Relaxed structures from a DFT study of interstitial H in amorphous Ga-Zn oxide (Ga:Zn = 1:5)

They can include metastable forms and reference structures, such as a clean host or a free molecule. Learned potentials proposed many of the starting structures, and made any amorphous part.

A periodic cell (Ga12HO78Zn60, charge +1), relaxed in r2SCAN:
151
Lattice="12.3414 0 0 0 12.3414 0 0 0 12.3414" pbc="T T T"
Zn 3.489 7.565 0.027
Zn 6.329 2.587 0.287
Zn 3.125 10.223 0.304
Ga 0.232 11.667 0.276
Zn 2.844 2.783 0.533
O 0.908 3.806 0.481
Zn 6.379 10.967 0.629
O 4.838 3.74 0.703
O 4.475 11.56 0.716
Zn 11.884 8.289 0.803
O 8.089 2.189 0.854
Ga 1.534 5.473 1
Zn 8.652 8.215 0.974
O 9.56 11.972 1.067
Zn 9.219 3.783 1.304
O 6.858 9.119 1.331
O 0.17 6.601 1.42
O 0.02 10.17 1.417
O 0.026 0.703 1.46
Ga 6.212 7.375 1.546
O 2.844 8.715 1.48
O 7.827 6.525 1.653
Ga 8.336 0.716 1.966
Zn 0.289 2.729 2.039
O 10.218 8.634 1.96
Zn 10.449 10.575 2.09
Zn 4.499 4.947 2.18
O 6.952 11.903 2.249
O 2.42 2.334 2.295
O 10.974 3.734 2.406
O 2.597 5.293 2.507
Zn 1.491 9.748 2.612
Zn 11.512 5.586 2.719
Zn 4.297 11.73 2.675
Zn 1.611 0.671 2.84
O 4.99 6.898 2.815
Zn 11.106 0.603 3.104
O 8.265 3.93 3.162
Zn 3.839 8.477 3.22
Zn 7.012 10.088 3.162
O 2.364 11.39 3.286
Zn 8.247 5.866 3.386
O 9.19 1.234 3.547
O 5.029 10.025 3.521
O 4.629 0.946 3.721
O 0.201 1.612 3.848
Zn 3.694 2.606 3.789
O 5.019 4.082 3.824
Ga 9.982 8.187 3.789
Zn 9.837 3.073 3.926
O 10.098 6.319 3.908
O 10.454 11.308 3.911
O 8.293 8.859 4.059
Ga 2.221 5.253 4.338
O 2.193 8.93 4.274
Zn 6.814 3.61 4.373
O 0.449 5.827 4.44
Zn 5.185 5.934 4.631
Zn 6.203 0.712 4.653
O 11.401 8.69 4.794
Zn 0.729 7.761 4.885
O 7.051 5.835 4.957
O 2.368 3.542 5.084
O 7.065 11.328 5.078
Zn 8.969 12.192 5.07
Zn 2.283 10.826 5.209
Zn 0.455 2.803 5.263
O 3.449 6.309 5.255
Zn 5.139 10.709 5.325
O 10.871 3.36 5.51
Zn 11.022 5.39 5.521
Zn 11.268 10.496 5.477
O 6.526 2.277 5.704
Zn 7.996 9.682 5.785
O 0.622 11.022 6.311
Zn 3.336 7.831 6.444
O 3.72 11.43 6.402
O 4.958 9.069 6.543
Ga 7.68 6.417 6.57
O 9.6 10.569 6.566
O 8.791 0.94 6.726
O 1.425 7.908 6.727
O 9.361 5.776 6.779
Zn 10.293 2.158 6.957
Zn 2.75 3.178 7.015
O 0.94 2.244 7.07
O 7.844 8.223 7.089
H 4.459 9.726 7.076
Zn 0.562 0.324 7.347
Ga 7.182 1.698 7.321
O 11.982 5.291 7.346
Zn 1.287 6.246 7.644
Zn 0.588 9.469 7.559
O 6.276 5.969 7.729
Zn 9.57 8.933 7.818
Zn 4.278 0.175 7.919
O 11.097 0.65 8.044
Zn 5.889 7.998 8.012
O 2.544 4.818 8.131
O 6.204 0.388 8.164
Zn 0.043 3.509 8.229
Ga 10.318 5.248 8.209
Zn 9.438 11.897 8.193
O 3.638 2.034 8.318
Zn 4.308 5.589 8.341
O 3.905 7.468 8.352
O 11.368 8.62 8.411
O 10.37 3.44 8.504
O 7.578 2.926 8.645
Zn 6.861 4.607 9.07
O 1.542 9.82 9.181
O 1.204 0.414 9.276
O 9.31 10.194 9.326
O 1.179 6.839 9.618
Zn 2.626 8.267 9.562
Zn 2.066 2.11 9.656
Zn 9.188 2.434 9.715
Zn 4.773 2.564 9.83
O 4.969 4.504 9.846
O 10.468 6.203 9.763
Ga 11.828 7.493 9.807
O 6.317 8.617 9.755
O 3.958 11.62 9.806
O 8.801 0.527 9.941
Zn 11.699 0.887 9.89
Zn 6.897 0.247 10.007
O 0.741 3.565 10.032
Ga 2.114 11.315 9.991
Zn 1.901 5.096 10.168
Zn 5.068 10.024 10.343
Zn 10.935 10.023 10.318
Zn 7.932 9.55 10.429
O 7.622 5.449 10.595
Zn 6.683 7.116 10.888
O 5.86 1.534 11.083
O 10.688 2.087 11.06
O 3.579 9.025 11.102
O 6.695 10.929 11.092
O 3.205 2.048 11.203
Ga 9.247 6.042 11.198
O 11.425 11.667 11.165
O 11.579 8.51 11.288
O 8.591 7.83 11.436
Zn 4.236 0.415 11.545
Zn 11.672 3.663 11.595
Zn 4.688 5.054 11.642
Zn 9.721 0.414 11.675
O 1.883 11.477 11.835
O 2.721 5.782 11.89
O 10.093 4.806 12.23
O 5.351 6.819 12.307

A periodic cell (Ga12HO78Zn60, charge +1), relaxed in HSE06:
151
Lattice="12.3414 0 0 0 12.3414 0 0 0 12.3414" pbc="T T T"
Zn 3.494 7.568 0.032
Zn 6.323 2.581 0.287
Zn 3.129 10.222 0.288
Ga 0.232 11.656 0.274
Zn 2.84 2.797 0.53
O 0.911 3.813 0.482
Zn 6.368 10.958 0.633
O 4.835 3.747 0.698
O 4.471 11.56 0.719
Zn 11.877 8.285 0.796
O 8.079 2.196 0.873
Ga 1.533 5.475 1.004
Zn 8.643 8.202 0.983
O 9.579 11.989 1.078
Zn 9.217 3.791 1.306
O 6.852 9.111 1.332
O 0.174 6.601 1.422
O 0.023 10.165 1.415
O 0.032 0.693 1.452
Ga 6.208 7.373 1.549
O 2.845 8.724 1.477
O 7.815 6.525 1.668
Ga 8.343 0.718 1.966
Zn 0.293 2.725 2.032
O 10.215 8.636 1.955
Zn 10.457 10.573 2.092
Zn 4.49 4.941 2.183
O 6.969 11.9 2.237
O 2.429 2.321 2.289
O 10.978 3.738 2.398
O 2.588 5.282 2.509
Zn 1.5 9.755 2.614
Zn 11.518 5.589 2.728
Zn 4.292 11.729 2.682
Zn 1.598 0.67 2.832
O 4.983 6.899 2.808
Zn 11.098 0.609 3.088
O 8.271 3.94 3.175
Zn 3.837 8.488 3.213
Zn 7.011 10.092 3.158
O 2.359 11.395 3.293
Zn 8.252 5.87 3.4
O 9.186 1.235 3.547
O 5.032 10.026 3.52
O 4.631 0.934 3.74
O 0.191 1.62 3.834
Zn 3.699 2.597 3.785
O 5.02 4.081 3.82
Ga 9.991 8.191 3.781
Zn 9.844 3.073 3.917
O 10.102 6.329 3.91
O 10.463 11.317 3.907
O 8.307 8.865 4.049
Ga 2.222 5.244 4.34
O 2.196 8.931 4.276
Zn 6.817 3.634 4.39
O 0.456 5.823 4.445
Zn 5.18 5.934 4.614
Zn 6.216 0.724 4.654
O 11.41 8.696 4.775
Zn 0.734 7.761 4.888
O 7.045 5.841 4.966
O 2.368 3.536 5.082
O 7.066 11.331 5.079
Zn 8.973 12.191 5.072
Zn 2.284 10.829 5.215
Zn 0.453 2.795 5.259
O 3.445 6.298 5.255
Zn 5.154 10.696 5.325
O 10.87 3.361 5.51
Zn 11.019 5.386 5.526
Zn 11.271 10.495 5.466
O 6.548 2.282 5.705
Zn 8.009 9.678 5.774
O 0.619 11.022 6.317
Zn 3.335 7.818 6.444
O 3.733 11.41 6.406
O 4.949 9.062 6.543
Ga 7.679 6.419 6.575
O 9.602 10.57 6.559
O 8.792 0.943 6.729
O 1.426 7.903 6.731
O 9.352 5.77 6.788
Zn 10.287 2.165 6.961
Zn 2.739 3.175 7.018
H 4.447 9.735 7.047
O 0.929 2.245 7.07
O 7.848 8.221 7.08
Ga 7.188 1.703 7.323
Zn 0.553 0.324 7.359
O 11.976 5.297 7.351
Zn 0.597 9.464 7.563
O 6.277 5.972 7.729
Zn 1.284 6.244 7.651
Zn 9.569 8.952 7.819
Zn 4.287 0.173 7.917
Zn 5.884 7.998 8.008
O 11.092 0.654 8.05
O 2.544 4.816 8.132
O 6.21 0.398 8.164
Zn 0.044 3.518 8.23
Ga 10.316 5.246 8.207
Zn 9.435 11.903 8.194
O 3.635 2.028 8.317
Zn 4.308 5.587 8.345
O 3.9 7.462 8.352
O 11.368 8.63 8.423
O 10.374 3.445 8.506
O 7.584 2.933 8.638
Zn 6.856 4.607 9.072
O 1.547 9.822 9.182
O 1.202 0.407 9.281
O 9.307 10.199 9.33
O 1.17 6.838 9.62
Zn 2.621 8.266 9.561
Zn 2.067 2.099 9.66
Zn 9.192 2.431 9.713
O 6.319 8.614 9.747
Zn 4.757 2.564 9.838
O 4.967 4.502 9.85
O 10.461 6.206 9.754
Ga 11.821 7.49 9.805
O 3.954 11.615 9.806
Zn 11.696 0.875 9.893
Zn 6.897 0.252 10.011
O 8.799 0.531 9.952
O 0.747 3.561 10.03
Ga 2.114 11.312 9.991
Zn 1.893 5.098 10.168
Zn 5.07 10.019 10.339
Zn 10.941 10.017 10.31
Zn 7.924 9.552 10.424
O 7.625 5.457 10.587
Zn 6.691 7.123 10.895
O 5.854 1.534 11.086
O 10.695 2.087 11.06
O 3.583 9.018 11.099
O 6.689 10.928 11.093
O 3.202 2.04 11.207
Ga 9.245 6.044 11.188
O 11.425 11.658 11.168
O 11.572 8.499 11.283
O 8.593 7.827 11.442
Zn 4.237 0.408 11.539
Zn 11.67 3.665 11.592
Zn 4.687 5.063 11.643
Zn 9.736 0.42 11.679
O 1.875 11.465 11.829
O 2.716 5.787 11.896
O 10.085 4.811 12.22
O 5.355 6.822 12.309

A periodic cell (Ga12HO78Zn60, charge +1), relaxed in r2SCAN:
151
Lattice="12.3414 0 0 0 12.3414 0 0 0 12.3414" pbc="T T T"
Zn 6.296 2.58 0.327
Zn 3.126 10.221 0.276
Ga 0.234 11.688 0.318
Zn 2.808 2.748 0.63
O 0.872 3.842 0.553
Zn 6.358 10.943 0.63
O 4.467 11.552 0.722
O 4.86 3.762 0.802
Zn 11.898 8.296 0.817
O 8.071 2.204 0.885
Zn 8.652 8.211 0.921
Ga 1.556 5.483 1.088
O 9.575 12.026 1.102
O 6.864 9.101 1.306
Zn 9.161 3.821 1.355
O 2.786 8.717 1.444
O 0.013 10.18 1.446
O 0.029 0.724 1.5
O 0.182 6.62 1.47
Ga 6.23 7.35 1.464
O 7.844 6.504 1.615
O 10.201 8.648 1.911
Ga 8.314 0.733 2
Zn 0.26 2.741 2.109
Zn 10.438 10.59 2.097
O 6.951 11.89 2.237
Zn 4.56 4.968 2.322
O 2.367 2.364 2.393
O 10.936 3.748 2.446
O 2.634 5.347 2.581
Zn 1.47 9.731 2.66
Zn 4.299 11.75 2.685
Zn 11.537 5.578 2.761
O 5.013 6.957 2.779
Zn 1.588 0.673 2.911
Zn 11.065 0.625 3.118
Zn 3.873 8.576 3.094
Zn 7.023 10.088 3.149
O 8.212 3.952 3.217
O 2.331 11.369 3.318
Zn 8.273 5.889 3.374
O 5.047 10.073 3.462
O 9.158 1.247 3.589
Ga 10.016 8.212 3.746
O 4.545 0.905 3.816
Zn 3.702 2.607 3.849
O 0.163 1.592 3.915
O 10.128 6.35 3.934
O 10.42 11.322 3.916
Zn 9.774 3.093 3.971
O 4.921 4.101 3.95
O 8.328 8.877 4.036
O 2.293 8.871 4.316
Ga 2.325 5.223 4.422
Zn 6.705 3.748 4.459
O 0.505 5.785 4.484
O 11.501 8.776 4.625
Zn 5.309 6.689 4.734
Zn 6.099 0.644 4.769
O 7.064 5.909 4.924
Zn 0.728 7.719 4.864
O 7.045 11.306 5.144
Zn 8.934 12.198 5.091
O 2.346 3.517 5.169
Zn 2.333 10.883 5.23
Zn 0.447 2.814 5.302
Zn 5.199 10.346 5.41
Zn 11.304 10.529 5.448
O 10.853 3.365 5.538
Zn 11.054 5.379 5.546
O 3.516 6.226 5.471
O 6.531 2.267 5.716
Zn 8.048 9.677 5.769
O 5.244 8.43 5.881
Zn 3.261 8.193 6.21
O 0.653 11.052 6.321
O 3.818 11.215 6.431
Ga 7.703 6.475 6.538
O 9.65 10.584 6.566
O 1.381 7.91 6.707
O 8.776 0.936 6.794
O 9.357 5.765 6.789
Zn 10.295 2.159 6.974
O 0.925 2.267 7.125
Zn 2.749 3.153 7.083
O 7.917 8.245 7.102
Ga 7.168 1.701 7.328
Zn 0.571 0.34 7.387
O 12.012 5.271 7.399
Zn 4.189 5.89 7.383
O 6.194 5.99 7.593
Zn 0.579 9.478 7.556
Zn 1.323 6.257 7.669
Zn 5.802 8.152 7.791
Zn 9.602 8.958 7.83
Zn 4.251 0.04 7.909
O 11.109 0.68 8.078
O 3.857 7.697 8.132
O 2.733 4.868 8.187
Ga 10.323 5.274 8.225
Zn 9.477 11.907 8.22
O 6.132 0.502 8.296
O 3.684 1.982 8.326
Zn 12.337 3.478 8.305
O 11.375 8.587 8.393
O 10.281 3.46 8.52
O 7.344 2.917 8.748
Zn 6.754 4.717 8.925
O 1.458 9.85 9.221
O 1.226 0.472 9.31
H 4.105 4.505 9.307
O 9.336 10.221 9.348
Zn 5.233 2.305 9.509
Zn 2.644 8.328 9.469
O 1.193 6.871 9.619
O 6.289 8.627 9.587
Zn 2.194 2.132 9.729
Zn 9.12 2.477 9.748
O 10.473 6.203 9.792
Ga 11.826 7.511 9.82
O 3.933 11.607 9.817
Zn 11.73 0.941 9.927
O 4.898 4.349 9.873
O 8.815 0.568 9.97
Ga 2.082 11.336 10.014
Zn 6.957 0.156 10.098
O 0.78 3.575 10.058
Zn 1.841 5.147 10.237
Zn 5.049 10.002 10.279
Zn 7.918 9.494 10.36
Zn 10.943 10.063 10.375
O 7.561 5.467 10.473
Zn 6.599 7.133 10.757
O 5.9 1.474 11.139
O 10.689 2.14 11.068
O 3.575 9.008 11.071
O 6.686 10.84 11.089
Ga 9.175 6.025 11.165
O 11.429 11.713 11.199
O 3.179 2.026 11.333
O 11.556 8.518 11.304
O 8.518 7.811 11.386
Zn 4.227 0.44 11.564
Zn 9.746 0.485 11.72
Zn 11.652 3.693 11.67
Zn 4.626 4.984 11.702
O 2.71 5.771 11.935
O 1.866 11.47 11.855
O 10.006 4.806 12.229
O 5.343 6.797 12.237
Zn 3.473 7.56 12.334

A periodic cell (Ga12HO78Zn60, charge +1), relaxed in HSE06:
151
Lattice="12.3414 0 0 0 12.3414 0 0 0 12.3414" pbc="T T T"
Zn 3.477 7.564 0
Zn 6.285 2.574 0.329
Zn 3.13 10.22 0.262
Ga 0.234 11.676 0.315
Zn 2.807 2.766 0.627
O 0.872 3.852 0.552
Zn 6.349 10.932 0.633
O 4.464 11.55 0.723
O 4.852 3.77 0.794
Zn 11.887 8.293 0.809
O 8.057 2.21 0.902
Zn 8.64 8.199 0.935
Ga 1.553 5.487 1.091
O 9.595 12.043 1.111
O 6.857 9.093 1.311
Zn 9.159 3.824 1.355
O 2.795 8.727 1.447
O 0.016 10.174 1.442
O 0.033 0.712 1.49
O 0.185 6.622 1.473
Ga 6.226 7.349 1.475
O 7.832 6.504 1.632
O 10.198 8.648 1.909
Ga 8.321 0.736 1.998
Zn 0.263 2.738 2.1
Zn 10.444 10.586 2.097
O 6.972 11.885 2.224
Zn 4.55 4.966 2.326
O 2.369 2.356 2.387
O 10.939 3.752 2.437
O 2.625 5.34 2.583
Zn 1.481 9.737 2.658
Zn 4.294 11.745 2.69
Zn 11.539 5.583 2.768
O 5.009 6.959 2.782
Zn 1.574 0.674 2.9
Zn 11.06 0.626 3.103
Zn 3.873 8.583 3.099
O 8.217 3.956 3.228
Zn 7.021 10.094 3.15
O 2.325 11.376 3.319
Zn 8.276 5.886 3.388
O 5.049 10.075 3.466
O 9.157 1.245 3.587
Ga 10.021 8.214 3.741
O 4.555 0.905 3.808
Zn 3.703 2.601 3.839
O 0.153 1.601 3.899
O 4.924 4.093 3.941
O 10.131 6.358 3.936
O 10.426 11.328 3.911
Zn 9.784 3.089 3.96
O 8.339 8.883 4.028
O 2.297 8.876 4.325
Ga 2.325 5.217 4.423
Zn 6.704 3.751 4.465
O 0.511 5.785 4.49
O 11.501 8.774 4.621
Zn 5.313 6.691 4.735
Zn 6.1 0.65 4.771
O 7.065 5.911 4.935
Zn 0.731 7.723 4.87
O 7.044 11.305 5.146
Zn 8.932 12.194 5.091
O 2.346 3.516 5.166
Zn 2.327 10.893 5.232
Zn 0.447 2.808 5.297
Zn 5.199 10.341 5.411
Zn 11.302 10.527 5.438
O 10.853 3.366 5.537
O 3.517 6.217 5.468
Zn 11.051 5.375 5.552
O 6.538 2.266 5.722
Zn 8.052 9.669 5.762
O 5.247 8.427 5.883
Zn 3.262 8.181 6.208
O 0.646 11.053 6.324
O 3.82 11.226 6.421
Ga 7.706 6.475 6.543
O 9.647 10.587 6.558
O 1.381 7.906 6.712
O 8.774 0.942 6.795
O 9.352 5.759 6.799
Zn 10.287 2.166 6.978
O 0.917 2.268 7.122
Zn 2.74 3.15 7.083
O 7.925 8.24 7.096
Ga 7.169 1.702 7.331
Zn 0.561 0.342 7.396
O 12.009 5.276 7.405
Zn 4.19 5.893 7.38
O 6.199 5.986 7.593
Zn 0.588 9.475 7.559
Zn 1.326 6.253 7.671
Zn 5.804 8.137 7.795
Zn 9.601 8.978 7.83
Zn 4.254 0.04 7.91
O 11.103 0.685 8.082
O 3.856 7.696 8.128
O 2.741 4.865 8.186
Ga 10.324 5.271 8.224
Zn 9.473 11.913 8.218
O 6.135 0.509 8.297
O 3.683 1.981 8.324
Zn -0.001 3.485 8.305
O 11.374 8.609 8.412
O 10.284 3.462 8.523
O 7.341 2.919 8.743
Zn 6.75 4.717 8.935
O 1.469 9.853 9.218
O 1.225 0.465 9.31
H 4.103 4.503 9.304
O 9.332 10.228 9.35
Zn 5.236 2.303 9.5
Zn 2.642 8.327 9.468
O 1.186 6.868 9.617
O 6.293 8.625 9.587
Zn 2.198 2.123 9.733
Zn 9.127 2.472 9.749
O 10.468 6.207 9.782
Ga 11.824 7.508 9.816
O 3.93 11.6 9.813
Zn 11.729 0.927 9.93
O 4.888 4.347 9.873
O 8.812 0.572 9.979
Ga 2.083 11.336 10.012
Zn 6.955 0.164 10.106
O 0.788 3.576 10.053
Zn 1.84 5.151 10.237
Zn 5.053 9.999 10.279
Zn 7.916 9.498 10.359
Zn 10.956 10.054 10.354
O 7.564 5.478 10.467
Zn 6.61 7.143 10.773
O 5.89 1.478 11.139
O 10.697 2.137 11.067
O 3.58 8.999 11.068
O 6.684 10.842 11.09
Ga 9.175 6.03 11.156
O 11.432 11.701 11.199
O 3.161 2.003 11.345
O 11.555 8.508 11.296
O 8.523 7.81 11.395
Zn 4.225 0.433 11.559
Zn 9.762 0.482 11.72
Zn 11.65 3.696 11.667
Zn 4.624 4.996 11.701
O 1.857 11.454 11.848
O 2.705 5.778 11.94
O 9.997 4.81 12.218
O 5.346 6.8 12.247

A periodic cell (Ga12HO78Zn60, charge +1), relaxed in r2SCAN:
151
Lattice="12.3414 0 0 0 12.3414 0 0 0 12.3414" pbc="T T T"
Zn 6.33 2.633 0.315
Zn 3.293 7.436 0.272
Ga 0.251 11.642 0.278
Zn 3.221 10.25 0.359
Zn 2.84 2.787 0.526
O 0.862 3.753 0.463
Zn 6.417 10.977 0.612
O 4.842 3.799 0.695
O 4.517 11.601 0.712
Zn 11.85 8.278 0.803
O 8.081 2.194 0.865
Ga 1.459 5.402 1.001
Zn 8.621 8.205 0.98
O 9.567 11.992 1.071
Zn 9.203 3.788 1.311
O 6.841 9.13 1.313
O 0.131 6.578 1.395
O 0 10.155 1.415
O 0.051 0.684 1.451
Ga 6.165 7.402 1.491
O 2.827 8.773 1.494
O 7.76 6.514 1.623
Ga 8.33 0.721 1.987
Zn 0.237 2.704 2.027
O 10.195 8.626 1.955
Zn 10.421 10.571 2.083
Zn 4.479 4.953 2.209
O 6.97 11.879 2.237
O 2.419 2.377 2.289
O 10.94 3.74 2.406
O 2.558 5.303 2.481
Zn 1.445 9.795 2.64
Zn 11.478 5.595 2.73
O 4.93 6.925 2.747
Zn 4.346 11.756 2.717
Zn 1.639 0.705 2.828
Zn 11.11 0.584 3.117
O 8.217 3.92 3.185
Zn 6.979 10.098 3.191
Zn 3.839 8.514 3.284
O 2.38 11.418 3.262
Zn 8.19 5.863 3.372
O 5.01 10.059 3.525
O 9.202 1.222 3.559
O 4.662 1.021 3.674
O 0.2 1.616 3.832
Zn 3.693 2.645 3.794
Ga 9.967 8.193 3.797
Zn 9.797 3.075 3.935
O 4.982 4.149 3.867
O 10.051 6.323 3.89
O 10.46 11.288 3.903
O 8.287 8.877 4.053
Ga 2.196 5.261 4.321
O 2.159 8.968 4.26
Zn 6.753 3.601 4.41
O 0.418 5.841 4.432
Zn 5.163 6.072 4.663
Zn 6.038 0.612 4.835
O 11.388 8.673 4.818
Zn 0.739 7.771 4.91
O 7.025 5.853 4.957
O 2.34 3.549 5.073
O 7.037 11.307 5.129
Zn 8.928 12.171 5.071
Zn 0.444 2.811 5.25
O 3.38 6.332 5.227
Zn 2.331 10.871 5.196
O 10.868 3.366 5.502
Zn 10.995 5.398 5.507
Zn 5.15 10.376 5.494
Zn 11.277 10.496 5.475
O 6.439 2.267 5.755
Zn 7.969 9.653 5.801
O 5.216 8.573 6.122
O 0.647 11.04 6.305
O 3.796 11.468 6.326
Zn 3.414 7.94 6.4
O 9.602 10.594 6.549
Ga 7.668 6.441 6.564
O 8.777 0.961 6.727
O 1.495 7.952 6.734
O 9.336 5.731 6.753
Zn 10.281 2.173 6.948
Zn 2.756 3.205 6.997
O 0.944 2.263 7.066
O 7.947 8.215 7.122
Zn 0.557 0.349 7.325
Ga 7.175 1.711 7.338
O 11.986 5.33 7.34
Zn 1.317 6.267 7.596
Zn 0.644 9.503 7.563
Zn 4.29 0.203 7.843
O 6.3 5.982 7.758
Zn 9.632 8.953 7.801
Zn 5.868 8.109 7.885
O 11.1 0.666 8.03
O 2.576 4.851 8.109
O 6.202 0.398 8.201
Zn 0.04 3.538 8.206
Ga 10.31 5.268 8.189
Zn 9.442 11.904 8.173
O 3.639 2.046 8.302
Zn 4.348 5.636 8.291
O 3.936 7.515 8.354
O 11.422 8.667 8.425
O 10.376 3.46 8.498
O 7.571 2.919 8.687
Zn 6.857 4.611 9.062
O 1.577 9.826 9.226
O 1.2 0.434 9.272
O 9.335 10.206 9.317
Zn 2.615 8.253 9.479
Zn 2.067 2.135 9.632
O 1.184 6.843 9.605
Zn 9.206 2.451 9.716
O 10.442 6.234 9.742
O 6.276 8.695 9.688
Zn 4.768 2.59 9.816
O 4.944 4.529 9.836
Ga 11.832 7.493 9.8
O 3.944 11.675 9.797
O 8.84 0.537 9.937
Zn 11.69 0.896 9.877
Zn 6.942 0.342 10.033
O 0.745 3.585 10.009
Ga 2.104 11.356 9.994
Zn 1.927 5.101 10.118
Zn 5.178 10.252 10.086
Zn 10.965 10.03 10.302
Zn 7.952 9.572 10.413
O 7.591 5.472 10.601
Zn 6.691 7.154 10.794
O 5.86 1.587 11.095
O 10.693 2.093 11.056
H 4.548 8.384 11.134
O 3.734 8.925 11.094
O 6.74 10.977 11.071
O 3.191 2.054 11.196
Ga 9.228 6.057 11.186
O 11.458 11.671 11.157
O 11.574 8.504 11.285
O 8.561 7.852 11.421
Zn 4.26 0.464 11.567
Zn 11.651 3.679 11.564
Zn 4.705 5.101 11.626
Zn 9.743 0.418 11.682
O 1.909 11.384 11.841
O 2.675 5.754 11.905
O 10.066 4.81 12.21
O 5.273 6.941 12.211

A periodic cell (Ga12HO78Zn60, charge +1), relaxed in HSE06:
151
Lattice="12.3414 0 0 0 12.3414 0 0 0 12.3414" pbc="T T T"
Zn 6.322 2.625 0.317
Zn 3.312 7.445 0.267
Zn 3.217 10.251 0.345
Ga 0.249 11.634 0.275
Zn 2.835 2.805 0.521
O 0.864 3.767 0.463
Zn 6.406 10.965 0.615
O 4.837 3.802 0.692
O 4.512 11.595 0.71
Zn 11.843 8.278 0.797
O 8.072 2.202 0.883
Ga 1.459 5.411 1.004
Zn 8.612 8.194 0.992
O 9.589 12.013 1.084
Zn 9.204 3.794 1.312
O 6.835 9.122 1.316
O 0.054 0.678 1.44
O 0.136 6.583 1.4
O 0.003 10.152 1.413
Ga 6.163 7.399 1.498
O 2.829 8.779 1.487
O 7.751 6.515 1.64
Ga 8.335 0.725 1.987
Zn 0.243 2.705 2.021
O 10.192 8.629 1.951
Zn 10.428 10.569 2.087
Zn 4.47 4.95 2.21
O 6.989 11.875 2.222
O 2.421 2.366 2.28
O 10.945 3.745 2.4
O 2.549 5.293 2.484
Zn 1.457 9.8 2.638
Zn 11.484 5.6 2.739
O 4.921 6.926 2.74
Zn 4.341 11.757 2.721
Zn 1.622 0.704 2.817
Zn 11.1 0.591 3.099
O 8.222 3.926 3.198
Zn 6.978 10.107 3.192
Zn 3.837 8.527 3.274
O 2.376 11.425 3.262
Zn 8.196 5.863 3.388
O 5.011 10.063 3.527
O 9.198 1.224 3.559
O 4.671 1.021 3.669
O 0.188 1.622 3.818
Zn 3.693 2.64 3.782
Ga 9.975 8.198 3.791
Zn 9.806 3.075 3.926
O 4.983 4.147 3.862
O 10.056 6.334 3.893
O 10.465 11.299 3.9
O 8.3 8.886 4.045
Ga 2.196 5.253 4.324
O 2.164 8.973 4.263
Zn 6.751 3.61 4.418
O 0.425 5.84 4.438
Zn 5.161 6.066 4.648
Zn 6.033 0.62 4.844
O 11.396 8.679 4.803
Zn 0.745 7.774 4.912
O 7.022 5.858 4.966
O 2.338 3.544 5.07
O 7.035 11.308 5.13
Zn 8.924 12.171 5.071
Zn 0.442 2.801 5.246
O 3.379 6.319 5.228
Zn 2.326 10.882 5.196
O 10.867 3.367 5.502
Zn 10.994 5.395 5.512
Zn 5.15 10.373 5.496
Zn 11.275 10.498 5.465
O 6.45 2.268 5.761
Zn 7.976 9.646 5.794
O 5.214 8.581 6.137
O 0.642 11.041 6.309
O 3.802 11.485 6.312
Zn 3.42 7.921 6.403
O 9.601 10.594 6.544
Ga 7.67 6.439 6.568
O 8.775 0.965 6.728
O 1.497 7.947 6.737
O 9.332 5.726 6.762
Zn 10.274 2.179 6.952
Zn 2.744 3.201 6.998
O 0.934 2.263 7.065
O 7.954 8.208 7.116
Zn 0.547 0.348 7.335
Ga 7.179 1.714 7.342
O 11.982 5.334 7.345
Zn 1.317 6.263 7.6
Zn 0.651 9.497 7.562
Zn 4.296 0.206 7.843
O 6.304 5.976 7.756
Zn 9.63 8.97 7.801
Zn 5.87 8.089 7.889
O 11.093 0.669 8.034
O 2.575 4.846 8.112
O 6.208 0.403 8.202
Zn 0.041 3.545 8.207
Ga 10.312 5.266 8.188
Zn 9.438 11.909 8.172
O 3.635 2.044 8.303
Zn 4.348 5.63 8.299
O 3.933 7.503 8.358
O 11.422 8.677 8.434
O 10.379 3.465 8.499
O 7.576 2.921 8.682
Zn 6.856 4.61 9.067
O 1.59 9.828 9.217
O 1.197 0.425 9.276
O 9.33 10.209 9.321
Zn 2.61 8.247 9.476
Zn 2.067 2.122 9.634
O 1.176 6.841 9.606
Zn 9.211 2.448 9.714
O 10.441 6.236 9.734
O 6.272 8.687 9.692
Zn 4.753 2.59 9.826
O 4.947 4.526 9.842
Ga 11.828 7.493 9.795
O 3.94 11.666 9.797
O 8.84 0.541 9.948
Zn 11.685 0.883 9.879
Zn 6.943 0.348 10.037
O 0.75 3.58 10.007
Ga 2.104 11.352 9.991
Zn 1.917 5.104 10.119
Zn 5.182 10.251 10.092
Zn 10.966 10.024 10.297
Zn 7.944 9.57 10.407
O 7.602 5.478 10.593
Zn 6.703 7.157 10.811
O 5.854 1.584 11.099
O 10.701 2.093 11.056
H 4.553 8.379 11.107
O 3.737 8.909 11.09
O 6.737 10.976 11.071
O 3.188 2.046 11.199
Ga 9.232 6.06 11.177
O 11.457 11.662 11.16
O 11.572 8.495 11.278
O 8.567 7.849 11.428
Zn 4.259 0.457 11.56
Zn 11.652 3.68 11.563
Zn 4.701 5.106 11.629
Zn 9.758 0.426 11.688
O 1.899 11.373 11.832
O 2.67 5.763 11.911
O 10.063 4.817 12.203
O 5.281 6.939 12.217
